Relaxed structures from a DFT study of In on Mo's site in free-standing monolayer 2H-MoTe2

They can include metastable forms and reference structures, such as a clean host or a free molecule. Learned potentials proposed many of the starting structures, and made any amorphous part.

A slab (InMo35Te72, charge -2, net moment 1 μB), relaxed in HSE06:
108
Lattice="21.0747 0 0 -10.5374 18.2512 0 0 0 20" pbc="T T F"
Te -6.922 14.116 8.142
Te 6.922 14.116 8.141
Te 7.027 2.016 8.223
Te 10.537 2.026 8.214
Te 14.048 2.016 8.222
Te 0 2.249 8.188
Te 5.261 5.079 8.223
Te 8.779 5.067 8.219
Te 12.296 5.067 8.219
Te 15.814 5.079 8.223
Te -1.771 5.178 8.16
Te 1.771 5.178 8.16
Te -3.515 8.141 8.203
Te 0 8.148 8.223
Te 3.515 8.141 8.203
Te 7.025 8.112 8.212
Te 10.537 8.116 8.222
Te 14.049 8.112 8.211
Te -5.244 11.134 8.21
Te 5.244 11.134 8.209
Te -1.746 11.158 8.202
Te 1.746 11.158 8.202
Te 8.772 11.16 8.218
Te 12.303 11.16 8.219
Te -3.476 14.176 8.221
Te 0 14.182 8.204
Te 3.475 14.175 8.22
Te -8.582 17.113 8.2
Te 8.583 17.113 8.2
Te -5.166 17.193 8.17
Te -1.728 17.224 8.203
Te 1.727 17.224 8.202
Te 5.166 17.193 8.168
Te 3.497 2.017 8.257
Te 17.578 2.017 8.256
Te 10.538 14.247 8.286
In 0 0.034 9.996
Mo 8.787 3.035 10.001
Mo 12.288 3.035 10
Mo 5.282 3.052 10
Mo 15.792 3.052 10
Mo -1.803 3.267 9.999
Mo 1.804 3.266 9.999
Mo -3.504 6.145 10
Mo 0 6.124 10
Mo 3.504 6.145 10
Mo 7.025 6.093 10.001
Mo 10.537 6.082 10.001
Mo 14.05 6.094 10
Mo -5.266 9.122 10.001
Mo 5.266 9.122 10.001
Mo 8.77 9.129 10
Mo 12.305 9.129 10
Mo -1.766 9.155 10.001
Mo 1.766 9.155 10.001
Mo -3.487 12.148 10.001
Mo 3.487 12.148 10
Mo 10.537 12.147 10
Mo -6.977 12.15 10.001
Mo 0 12.164 10.001
Mo 6.977 12.15 10
Mo -8.558 15.057 10
Mo 8.558 15.057 9.999
Mo -5.233 15.173 10.001
Mo -1.727 15.203 10.001
Mo 1.727 15.203 10
Mo 5.233 15.173 10
Mo -6.817 18.182 10
Mo -3.461 18.212 10.001
Mo 0 18.244 10.001
Mo 3.461 18.212 10
Mo 6.817 18.182 9.999
Te 3.496 2.017 11.743
Te 17.579 2.016 11.742
Te 10.537 14.247 11.713
Te 7.027 2.016 11.778
Te 10.538 2.026 11.787
Te 14.048 2.016 11.777
Te 0 2.246 11.808
Te 5.26 5.079 11.778
Te 8.779 5.067 11.782
Te 12.296 5.067 11.782
Te 15.814 5.079 11.777
Te -1.77 5.177 11.839
Te 1.771 5.177 11.839
Te -3.515 8.141 11.798
Te 0 8.147 11.777
Te 3.515 8.141 11.798
Te 7.026 8.112 11.79
Te 10.537 8.116 11.779
Te 14.049 8.112 11.79
Te -5.244 11.134 11.792
Te 5.244 11.134 11.791
Te -1.746 11.158 11.8
Te 1.746 11.158 11.8
Te 8.772 11.16 11.782
Te 12.302 11.16 11.782
Te -3.476 14.176 11.781
Te 0 14.182 11.797
Te 3.476 14.176 11.78
Te -8.584 17.114 11.797
Te 8.584 17.114 11.797
Te -5.167 17.193 11.832
Te -1.728 17.224 11.799
Te 1.728 17.224 11.798
Te 5.167 17.193 11.831
Te -6.922 14.117 11.859
Te 6.922 14.117 11.858

A slab (InMo35Te72, charge -2, net moment 3 μB), relaxed in HSE06:
108
Lattice="21.0747 0 0 -10.5374 18.2512 0 0 0 20" pbc="T T F"
Te -1.776 5.198 8.134
Te -6.908 14.116 8.131
Te 6.914 14.122 8.143
Te 5.14 17.185 8.147
Te 3.498 2.021 8.248
Te 7.031 2.016 8.225
Te 10.537 2.03 8.214
Te 14.049 2.02 8.218
Te -0.02 2.253 8.196
Te 5.261 5.078 8.226
Te 8.779 5.073 8.216
Te 12.296 5.072 8.222
Te 15.812 5.079 8.219
Te 1.767 5.164 8.175
Te -3.516 8.14 8.209
Te 0.004 8.146 8.223
Te 3.515 8.137 8.2
Te 7.025 8.115 8.211
Te 10.536 8.124 8.224
Te 14.048 8.116 8.209
Te -5.242 11.135 8.21
Te 5.245 11.133 8.211
Te -1.744 11.155 8.199
Te 1.746 11.155 8.202
Te 8.775 11.171 8.218
Te 12.304 11.168 8.219
Te -3.468 14.176 8.221
Te 0.001 14.179 8.203
Te 3.469 14.17 8.216
Te -8.573 17.119 8.189
Te 8.565 17.132 8.205
Te -5.161 17.195 8.175
Te -1.723 17.222 8.196
Te 1.725 17.225 8.208
Te 17.6 2.003 8.286
Te 10.536 14.265 8.293
In 0.055 0.001 9.999
Mo 5.28 3.046 10
Mo 8.789 3.044 10
Mo 12.291 3.034 10
Mo 15.783 3.058 10
Mo 1.803 3.232 10
Mo -1.789 3.324 10
Mo -3.503 6.132 10
Mo -0.017 6.122 10
Mo 3.501 6.144 10
Mo 7.028 6.097 10
Mo 10.535 6.087 10
Mo 14.054 6.099 10
Mo 5.263 9.119 10
Mo 8.767 9.139 10
Mo 12.307 9.135 10
Mo 15.804 9.123 10
Mo -1.76 9.155 10
Mo 1.77 9.151 10
Mo -3.481 12.145 10
Mo 3.486 12.147 10
Mo -6.973 12.153 10
Mo -0.002 12.161 10
Mo 6.976 12.154 10
Mo 10.54 12.153 10
Mo -8.529 15.041 10
Mo 8.544 15.069 10
Mo -5.224 15.172 10
Mo -1.719 15.206 10
Mo 1.727 15.196 10
Mo 5.21 15.181 10
Mo 6.776 18.137 10
Mo -6.814 18.196 10
Mo -3.446 18.21 10
Mo -0.005 18.248 10
Mo 3.466 18.221 10
Te 17.6 2.003 11.714
Te 10.536 14.265 11.707
Te 3.498 2.021 11.752
Te 7.031 2.016 11.775
Te 10.537 2.03 11.787
Te 14.049 2.02 11.783
Te -0.02 2.252 11.803
Te 5.261 5.077 11.774
Te 8.779 5.073 11.785
Te 12.296 5.072 11.779
Te 15.812 5.079 11.782
Te 1.767 5.164 11.825
Te -3.516 8.14 11.792
Te 0.004 8.146 11.777
Te 3.515 8.137 11.801
Te 7.025 8.115 11.789
Te 10.536 8.124 11.777
Te 14.048 8.116 11.792
Te -5.242 11.135 11.791
Te 5.245 11.133 11.79
Te -1.744 11.155 11.802
Te 1.745 11.155 11.798
Te 8.775 11.171 11.783
Te 12.304 11.169 11.782
Te -3.468 14.176 11.78
Te 0.001 14.179 11.798
Te 3.469 14.17 11.785
Te -8.573 17.119 11.81
Te 8.565 17.132 11.795
Te -5.161 17.195 11.824
Te -1.723 17.222 11.804
Te 1.724 17.225 11.792
Te -1.775 5.197 11.866
Te -6.908 14.116 11.869
Te 6.914 14.122 11.857
Te 5.14 17.185 11.854

A slab (InMo35Te72, charge -2, net moment 1 μB), relaxed in HSE06:
108
Lattice="21.0747 0 0 -10.5374 18.2512 0 0 0 20" pbc="T T F"
Te 1.773 5.197 8.143
Te -5.151 17.189 8.142
Te 7.023 2.018 8.218
Te 10.537 2.029 8.211
Te 14.046 2.017 8.222
Te 0.008 2.26 8.203
Te 5.258 5.075 8.218
Te 8.777 5.068 8.221
Te 12.297 5.07 8.218
Te 15.815 5.077 8.223
Te -1.77 5.18 8.169
Te -3.516 8.144 8.202
Te 3.516 8.143 8.208
Te 7.025 8.112 8.211
Te 10.538 8.116 8.218
Te 14.051 8.113 8.213
Te -0.002 8.153 8.22
Te -5.244 11.136 8.202
Te 5.244 11.137 8.203
Te -1.746 11.161 8.203
Te 1.746 11.161 8.201
Te 8.768 11.157 8.222
Te 12.304 11.159 8.223
Te -6.937 14.13 8.169
Te 6.938 14.13 8.161
Te -3.479 14.174 8.22
Te 0 14.185 8.201
Te 3.481 14.178 8.223
Te -8.577 17.13 8.203
Te 8.59 17.128 8.192
Te -1.728 17.226 8.208
Te 1.729 17.225 8.202
Te 5.167 17.196 8.161
Te 3.467 2.003 8.285
Te 17.58 2.019 8.258
Te 10.538 14.217 8.258
Mo 10.54 0 10
Mo 8.783 3.031 10
Mo 12.285 3.038 10
Mo 15.79 3.049 10
Mo 5.285 3.053 10
Mo -1.8 3.257 10.001
Mo 1.777 3.31 10
Mo -3.504 6.148 10
Mo 0.013 6.132 10
Mo 3.503 6.135 10
Mo 7.016 6.092 10
Mo 10.538 6.085 10
Mo 14.052 6.093 10
Mo -5.263 9.13 10
Mo 5.269 9.129 10
Mo 8.772 9.122 10
Mo 12.302 9.125 10
Mo -1.766 9.155 9.999
Mo 1.76 9.158 10
Mo -6.966 12.144 10
Mo -3.493 12.146 9.999
Mo 3.491 12.145 10
Mo 6.967 12.144 10
Mo 0.002 12.17 9.999
Mo 10.534 12.152 10
Mo -8.618 15.066 10.001
Mo 8.608 15.057 10.002
Mo -5.221 15.198 10
Mo -1.727 15.198 9.999
Mo 1.724 15.203 10
Mo 5.232 15.189 10.001
Mo -6.784 18.136 10
Mo -3.474 18.219 10
Mo 3.462 18.214 10
Mo 6.805 18.179 10.002
In 10.506 18.234 10.005
Te 3.468 2.003 11.715
Te 17.58 2.02 11.744
Te 10.538 14.216 11.744
Te 7.023 2.018 11.781
Te 10.536 2.029 11.789
Te 14.045 2.017 11.778
Te 0.008 2.262 11.801
Te 5.259 5.075 11.781
Te 8.777 5.068 11.778
Te 12.297 5.07 11.781
Te 15.815 5.078 11.777
Te -1.77 5.181 11.832
Te -3.516 8.144 11.797
Te 3.516 8.143 11.791
Te 7.025 8.112 11.789
Te 10.538 8.116 11.781
Te 14.051 8.114 11.787
Te -0.002 8.154 11.78
Te -5.243 11.136 11.798
Te 5.243 11.137 11.797
Te -1.746 11.161 11.796
Te 1.746 11.161 11.798
Te 8.768 11.156 11.778
Te 12.304 11.159 11.777
Te -6.937 14.13 11.831
Te 6.937 14.129 11.841
Te -3.478 14.174 11.779
Te 0 14.185 11.798
Te 3.48 14.178 11.777
Te -8.576 17.129 11.801
Te 8.588 17.127 11.814
Te -1.728 17.226 11.791
Te 1.728 17.225 11.797
Te 5.166 17.196 11.841
Te 1.773 5.198 11.858
Te -5.15 17.189 11.857

A slab (InMo35Te72, charge +2, net moment 1 μB), relaxed in HSE06:
108
Lattice="21.0747 0 0 -10.5374 18.2512 0 0 0 20" pbc="T T F"
Te 1.777 5.17 8.135
Te -6.931 14.119 8.134
Te 6.952 14.131 8.137
Te -5.153 17.197 8.136
Te 3.488 2.009 8.239
Te 7.029 2.024 8.21
Te 10.537 2.038 8.197
Te 14.033 2.03 8.216
Te 17.553 2.035 8.221
Te 0.001 2.28 8.196
Te 5.27 5.073 8.211
Te 8.781 5.071 8.217
Te 12.289 5.074 8.205
Te 15.798 5.087 8.215
Te -1.783 5.166 8.165
Te -3.524 8.138 8.195
Te -0.003 8.135 8.226
Te 3.526 8.125 8.217
Te 7.034 8.109 8.189
Te 10.539 8.114 8.216
Te 14.042 8.109 8.199
Te -5.259 11.134 8.213
Te 5.266 11.139 8.215
Te -1.747 11.157 8.202
Te 1.754 11.157 8.194
Te 8.782 11.154 8.215
Te 12.301 11.154 8.207
Te -3.485 14.182 8.222
Te 0.004 14.188 8.201
Te 3.494 14.189 8.227
Te 10.544 14.229 8.239
Te -8.533 17.096 8.218
Te 8.567 17.115 8.195
Te -1.731 17.24 8.212
Te 1.73 17.237 8.196
Te 5.175 17.216 8.165
In -0.002 0.005 9.993
Mo 10.545 0.022 10
Mo 5.282 3.048 10
Mo 8.782 3.026 10
Mo 12.276 3.049 10
Mo 15.789 3.055 9.999
Mo -1.843 3.23 9.998
Mo 1.828 3.277 9.999
Mo -3.513 6.134 9.999
Mo 0.018 6.079 9.999
Mo 3.496 6.079 10
Mo 7.015 6.102 10
Mo 10.541 6.085 10
Mo 14.036 6.097 9.999
Mo -1.777 9.143 10
Mo 5.302 9.111 10
Mo 8.764 9.124 10
Mo 12.307 9.138 10
Mo 15.793 9.112 10
Mo 1.765 9.151 10
Mo 3.499 12.149 10
Mo -7.011 12.179 10
Mo -3.5 12.152 10
Mo 0.008 12.165 10
Mo 7.018 12.187 10
Mo 10.549 12.157 10
Mo -8.592 15.009 10
Mo 8.619 15.036 9.999
Mo -5.268 15.21 10
Mo -1.732 15.209 10
Mo 1.732 15.221 10
Mo 5.285 15.202 9.999
Mo -6.757 18.193 10
Mo -3.51 18.233 10
Mo 3.471 18.229 9.999
Mo 6.822 18.236 9.998
Te 3.487 2.01 11.76
Te 7.029 2.024 11.789
Te 10.538 2.038 11.802
Te 14.033 2.03 11.783
Te 17.554 2.035 11.775
Te 0.001 2.276 11.797
Te 5.27 5.073 11.788
Te 8.781 5.071 11.782
Te 12.289 5.074 11.794
Te 15.798 5.086 11.784
Te -1.782 5.165 11.833
Te -3.524 8.137 11.804
Te -0.003 8.134 11.773
Te 3.525 8.125 11.782
Te 7.034 8.108 11.811
Te 10.539 8.114 11.784
Te 14.042 8.109 11.801
Te -5.259 11.134 11.787
Te 5.266 11.139 11.784
Te -1.747 11.157 11.798
Te 1.754 11.157 11.805
Te 8.782 11.154 11.784
Te 12.301 11.154 11.793
Te -3.485 14.182 11.778
Te 0.004 14.188 11.799
Te 3.495 14.189 11.772
Te 10.544 14.229 11.761
Te -8.534 17.097 11.78
Te 8.571 17.117 11.799
Te -1.73 17.24 11.788
Te 1.731 17.237 11.804
Te 5.176 17.216 11.833
Te 1.777 5.169 11.863
Te -6.932 14.119 11.866
Te 6.952 14.132 11.862
Te -5.153 17.198 11.864

A slab (InMo35Te72, charge +1, net moment 4 μB), relaxed in HSE06:
108
Lattice="21.0747 0 0 -10.5374 18.2512 0 0 0 20" pbc="T T F"
Te -1.766 5.152 8.14
Te 1.766 5.152 8.139
Te 3.538 2.03 8.232
Te 7.047 2.033 8.213
Te 10.537 2.038 8.203
Te 14.028 2.033 8.213
Te 17.537 2.03 8.231
Te 5.274 5.089 8.216
Te 8.784 5.08 8.213
Te 12.291 5.08 8.213
Te 15.801 5.088 8.216
Te -3.521 8.126 8.207
Te 0 8.122 8.232
Te 3.521 8.126 8.208
Te 7.033 8.118 8.202
Te 10.537 8.121 8.211
Te 14.042 8.118 8.202
Te -5.253 11.136 8.204
Te 5.252 11.136 8.204
Te -1.749 11.152 8.201
Te 1.749 11.151 8.201
Te 8.776 11.156 8.213
Te 12.299 11.156 8.213
Te -6.954 14.137 8.17
Te 6.953 14.136 8.17
Te -3.488 14.18 8.221
Te 0 14.184 8.203
Te 3.487 14.18 8.222
Te 10.537 14.215 8.237
Te -8.526 17.147 8.17
Te 8.527 17.146 8.174
Te -5.151 17.21 8.16
Te -1.726 17.233 8.202
Te 1.726 17.233 8.202
Te 5.151 17.209 8.16
Te 0 2.204 8.311
Mo 10.537 0.013 9.999
Mo 8.795 3.047 9.999
Mo 12.28 3.047 9.999
Mo 5.299 3.061 9.999
Mo 15.777 3.06 10
Mo -1.858 3.251 10
Mo 1.857 3.251 10
Mo -3.492 6.104 10
Mo 0 6.057 10
Mo 3.492 6.103 10
Mo 7.027 6.104 10
Mo 10.538 6.096 9.999
Mo 14.048 6.104 9.999
Mo -1.771 9.139 10
Mo 1.771 9.139 10
Mo 5.278 9.12 10
Mo 8.777 9.13 9.999
Mo 12.298 9.13 9.999
Mo 15.797 9.121 9.999
Mo -3.499 12.146 9.999
Mo 3.499 12.146 9.999
Mo -6.993 12.153 9.999
Mo 0 12.161 10
Mo 6.992 12.153 9.999
Mo 10.538 12.165 9.999
Mo -8.65 15.091 9.999
Mo 8.649 15.088 9.998
Mo -5.251 15.209 9.999
Mo -1.733 15.208 9.999
Mo 1.733 15.208 9.999
Mo 5.251 15.209 9.999
In 10.541 18.017 9.997
Mo -6.797 18.222 9.999
Mo -3.469 18.235 9.999
Mo 3.469 18.234 9.999
Mo 6.796 18.223 9.999
Te 0 2.207 11.691
Te 3.538 2.029 11.767
Te 7.047 2.032 11.786
Te 10.538 2.038 11.796
Te 14.028 2.032 11.786
Te 17.537 2.029 11.768
Te 5.274 5.088 11.783
Te 8.784 5.08 11.786
Te 12.291 5.08 11.786
Te 15.801 5.088 11.783
Te -3.521 8.126 11.792
Te 0 8.122 11.768
Te 3.521 8.126 11.792
Te 7.033 8.119 11.797
Te 10.538 8.121 11.788
Te 14.042 8.118 11.797
Te -5.253 11.136 11.795
Te 5.253 11.136 11.795
Te -1.75 11.152 11.798
Te 1.749 11.152 11.798
Te 8.776 11.156 11.785
Te 12.299 11.156 11.786
Te -6.955 14.138 11.828
Te 6.954 14.137 11.828
Te -3.488 14.181 11.777
Te 0 14.184 11.796
Te 3.488 14.18 11.777
Te 10.537 14.216 11.761
Te -8.528 17.148 11.825
Te 8.529 17.147 11.822
Te -5.152 17.21 11.838
Te -1.726 17.233 11.796
Te 1.726 17.233 11.796
Te 5.151 17.209 11.839
Te -1.767 5.153 11.861
Te 1.767 5.153 11.861

A slab (InMo35Te72, charge +1, net moment 4 μB), relaxed in HSE06:
108
Lattice="21.0747 0 0 -10.5374 18.2512 0 0 0 20" pbc="T T F"
Te -6.957 14.146 8.14
Te -5.19 17.207 8.139
Te 7.045 2.025 8.218
Te 10.548 2.033 8.203
Te 14.051 2.024 8.214
Te 17.582 2.019 8.238
Te 3.529 2.051 8.231
Te 0.051 2.294 8.174
Te 5.285 5.089 8.213
Te 8.793 5.069 8.214
Te 12.302 5.067 8.213
Te 15.812 5.074 8.214
Te -1.77 5.161 8.172
Te 1.792 5.187 8.161
Te -3.519 8.135 8.206
Te 0 8.142 8.223
Te 3.525 8.142 8.203
Te 7.035 8.108 8.204
Te 10.546 8.105 8.214
Te 14.053 8.103 8.204
Te -5.259 11.139 8.208
Te 5.251 11.131 8.203
Te 8.775 11.133 8.213
Te 12.309 11.14 8.218
Te -1.753 11.162 8.203
Te 1.747 11.161 8.204
Te 6.944 14.109 8.16
Te -3.502 14.191 8.234
Te -0.004 14.192 8.202
Te 3.489 14.184 8.222
Te 10.527 14.174 8.231
Te 8.578 17.063 8.173
Te -1.738 17.239 8.208
Te 1.735 17.234 8.205
Te 5.185 17.207 8.171
Te -8.628 17.151 8.312
Mo 10.539 0.013 10.001
In 20.867 0.122 10.002
Mo 8.802 3.035 10.001
Mo 12.296 3.037 10.001
Mo 15.807 3.044 10.001
Mo 5.3 3.061 10
Mo -1.791 3.216 10
Mo 1.848 3.255 10
Mo -3.508 6.12 10.001
Mo 0.01 6.101 10.001
Mo 3.522 6.131 10
Mo 7.037 6.094 10.001
Mo 10.549 6.079 10.001
Mo 14.058 6.086 10.001
Mo -1.766 9.149 10.001
Mo 1.768 9.147 10.001
Mo 5.28 9.122 10
Mo 8.781 9.113 10
Mo 12.311 9.114 10.001
Mo 15.798 9.122 10.001
Mo -3.508 12.148 10.001
Mo 6.99 12.139 10
Mo 10.539 12.135 10
Mo -6.995 12.177 10
Mo -0.005 12.173 10.001
Mo 3.502 12.15 10
Mo -8.651 15.017 9.999
Mo 8.645 15.027 9.999
Mo -5.291 15.225 10
Mo -1.735 15.218 10.001
Mo 1.733 15.21 10
Mo 5.261 15.196 10
Mo -6.792 18.237 10
Mo -3.504 18.224 10
Mo 3.486 18.232 10
Mo 6.858 18.198 10
Te -8.629 17.151 11.686
Te 7.045 2.025 11.783
Te 10.548 2.033 11.798
Te 14.051 2.024 11.787
Te 17.582 2.018 11.762
Te 3.528 2.051 11.769
Te 0.052 2.295 11.827
Te 5.285 5.088 11.787
Te 8.793 5.068 11.787
Te 12.302 5.066 11.789
Te 15.812 5.073 11.787
Te -1.77 5.161 11.829
Te 1.793 5.186 11.84
Te -3.519 8.135 11.796
Te 0.001 8.141 11.779
Te 3.525 8.142 11.798
Te 7.035 8.108 11.797
Te 10.546 8.105 11.788
Te 14.053 8.103 11.798
Te -5.259 11.14 11.794
Te 5.251 11.132 11.797
Te 8.775 11.133 11.787
Te 12.308 11.141 11.783
Te -1.753 11.162 11.8
Te 1.748 11.161 11.797
Te 6.944 14.109 11.839
Te -3.503 14.192 11.768
Te -0.004 14.192 11.8
Te 3.489 14.184 11.778
Te 10.527 14.174 11.768
Te 8.576 17.062 11.827
Te -1.738 17.239 11.793
Te 1.735 17.234 11.795
Te 5.185 17.207 11.829
Te -6.958 14.146 11.86
Te -5.191 17.207 11.861

A slab (InMo35Te72, net moment 3 μB), relaxed in HSE06:
108
Lattice="21.0747 0 0 -10.5374 18.2512 0 0 0 20" pbc="T T F"
Te 3.503 2.023 8.241
Te 7.033 2.025 8.216
Te 10.536 2.032 8.207
Te 14.039 2.025 8.215
Te 17.567 2.025 8.239
Te -0.001 2.264 8.19
Te 5.27 5.079 8.215
Te 8.781 5.07 8.214
Te 12.291 5.071 8.214
Te 15.803 5.079 8.215
Te -1.78 5.165 8.166
Te 1.778 5.166 8.165
Te -3.52 8.136 8.203
Te -0.001 8.136 8.222
Te 3.518 8.136 8.203
Te 7.027 8.11 8.208
Te 10.537 8.111 8.214
Te 14.046 8.11 8.207
Te -5.252 11.136 8.203
Te 5.25 11.135 8.203
Te 8.773 11.147 8.215
Te 12.3 11.148 8.216
Te -1.75 11.157 8.202
Te 1.748 11.158 8.203
Te -6.955 14.129 8.165
Te 6.952 14.128 8.165
Te -3.493 14.184 8.225
Te -0.001 14.188 8.203
Te 3.49 14.183 8.222
Te 10.536 14.206 8.241
Te -8.579 17.121 8.193
Te 8.576 17.119 8.19
Te -5.176 17.209 8.166
Te -1.733 17.231 8.203
Te 1.73 17.231 8.204
Te 5.174 17.21 8.166
In -0.001 -0.001 10.002
Mo 10.536 0.005 10
Mo 8.788 3.039 10
Mo 12.285 3.039 10
Mo 5.282 3.052 10
Mo 15.79 3.051 9.999
Mo -1.818 3.233 9.999
Mo 1.814 3.236 10
Mo -3.514 6.127 10
Mo 0 6.098 9.999
Mo 3.512 6.127 10
Mo 7.025 6.091 10
Mo 10.536 6.084 10
Mo 14.048 6.092 10
Mo -1.767 9.145 9.999
Mo 1.765 9.145 9.999
Mo 5.271 9.124 10
Mo 8.774 9.121 10
Mo 12.299 9.12 10
Mo 15.801 9.124 10
Mo -6.987 12.147 10
Mo -3.501 12.148 10
Mo 3.5 12.15 9.999
Mo 6.987 12.146 10
Mo -0.002 12.168 9.999
Mo 10.536 12.15 10
Mo -8.644 15.061 10.001
Mo 8.642 15.062 9.999
Mo -5.259 15.203 10
Mo -1.734 15.209 9.999
Mo 1.734 15.208 9.999
Mo 5.256 15.202 9.999
Mo -6.828 18.207 10.001
Mo -3.476 18.228 10
Mo 3.474 18.231 9.999
Mo 6.828 18.209 9.999
Te 3.503 2.024 11.76
Te 7.033 2.025 11.783
Te 10.537 2.031 11.792
Te 14.04 2.025 11.784
Te 17.568 2.025 11.76
Te 0 2.263 11.809
Te 5.27 5.08 11.785
Te 8.781 5.07 11.786
Te 12.292 5.071 11.785
Te 15.803 5.079 11.784
Te -1.78 5.165 11.833
Te 1.778 5.166 11.834
Te -3.52 8.136 11.795
Te -0.001 8.136 11.776
Te 3.518 8.136 11.796
Te 7.027 8.11 11.792
Te 10.537 8.111 11.786
Te 14.046 8.11 11.792
Te -5.252 11.135 11.797
Te 5.25 11.136 11.796
Te 8.773 11.147 11.785
Te 12.3 11.148 11.784
Te -1.75 11.157 11.796
Te 1.748 11.158 11.795
Te -6.954 14.128 11.835
Te 6.952 14.128 11.834
Te -3.492 14.183 11.775
Te -0.001 14.188 11.796
Te 3.491 14.183 11.776
Te 10.536 14.205 11.759
Te -8.577 17.119 11.812
Te 8.576 17.119 11.81
Te -5.175 17.209 11.835
Te -1.732 17.231 11.797
Te 1.731 17.231 11.795
Te 5.174 17.21 11.832

A slab (InMo35Te72, charge +2, net moment 3 μB), relaxed in rev-vdW-DF2:
108
Lattice="21.2289 0 0 -10.6145 18.3848 0 0 0 20" pbc="T T F"
Te -1.776 5.202 8.096
Te 1.776 5.19 8.114
Te -7.014 14.245 8.145
Te 7.001 14.236 8.142
Te -5.2 17.341 8.137
Te 5.182 17.326 8.114
Te 7.097 2.048 8.192
Te 14.146 2.044 8.194
Te 17.703 2.028 8.206
Te 3.559 2.051 8.19
Te 10.617 2.054 8.174
Te 5.313 5.12 8.194
Te 8.849 5.116 8.189
Te 12.383 5.114 8.193
Te 15.923 5.114 8.193
Te -3.55 8.178 8.195
Te 0.003 8.185 8.209
Te 3.551 8.179 8.187
Te 7.086 8.173 8.174
Te 10.613 8.179 8.188
Te 14.142 8.172 8.173
Te -5.297 11.218 8.183
Te -1.764 11.233 8.176
Te 1.762 11.232 8.178
Te 5.296 11.213 8.182
Te 8.842 11.237 8.19
Te 12.386 11.237 8.192
Te -3.518 14.285 8.203
Te -0.002 14.286 8.176
Te 3.512 14.278 8.202
Te 10.611 14.32 8.2
Te -8.609 17.283 8.173
Te 8.568 17.256 8.164
Te -1.742 17.36 8.181
Te 1.742 17.361 8.189
Te 0 2.253 8.276
Mo 3.762 0.001 9.999
Mo 10.612 0.023 10
Mo 5.324 3.074 10
Mo 8.863 3.068 10
Mo 12.377 3.058 10
Mo 15.924 3.069 10
Mo -1.874 3.309 10
Mo 1.897 3.27 10
Mo -3.505 6.115 10
Mo -0.009 6.095 10
Mo 3.513 6.133 10
Mo 7.077 6.147 10
Mo 10.614 6.14 10
Mo 14.162 6.144 10
Mo -1.781 9.206 10
Mo 1.788 9.203 10
Mo 5.326 9.179 10
Mo 8.836 9.196 10
Mo 12.39 9.191 10
Mo 15.898 9.183 10
Mo -3.528 12.23 10
Mo -0.002 12.249 10
Mo 3.528 12.228 10
Mo 7.049 12.246 10
Mo -7.052 12.251 10
Mo 10.612 12.262 9.999
Mo -8.734 15.193 9.999
Mo 8.72 15.169 9.998
Mo -5.302 15.326 10
Mo -1.744 15.32 10
Mo 1.743 15.314 10
Mo 5.294 15.331 10
In 10.586 18.214 9.994
Mo -3.505 18.37 10
Mo 3.525 18.365 10
Mo 6.808 18.351 10
Te 0.001 2.252 11.722
Te 7.097 2.048 11.808
Te 14.146 2.044 11.806
Te 17.703 2.028 11.794
Te 3.559 2.05 11.809
Te 10.617 2.054 11.826
Te 5.313 5.119 11.806
Te 8.849 5.116 11.812
Te 12.383 5.114 11.807
Te 15.923 5.114 11.807
Te -3.55 8.178 11.806
Te 0.003 8.185 11.791
Te 3.551 8.178 11.814
Te 7.087 8.173 11.827
Te 10.613 8.179 11.813
Te 14.142 8.173 11.827
Te -5.298 11.218 11.818
Te -1.764 11.233 11.825
Te 1.762 11.232 11.823
Te 5.296 11.213 11.818
Te 8.842 11.238 11.81
Te 12.385 11.237 11.808
Te -3.518 14.285 11.797
Te -0.002 14.286 11.824
Te 3.512 14.279 11.798
Te 10.611 14.321 11.797
Te -8.613 17.285 11.821
Te 8.572 17.258 11.831
Te -1.743 17.36 11.819
Te 1.742 17.361 11.812
Te -1.776 5.201 11.904
Te 1.776 5.19 11.886
Te -7.015 14.246 11.854
Te 7.002 14.238 11.857
Te -5.201 17.341 11.862
Te 5.183 17.326 11.885
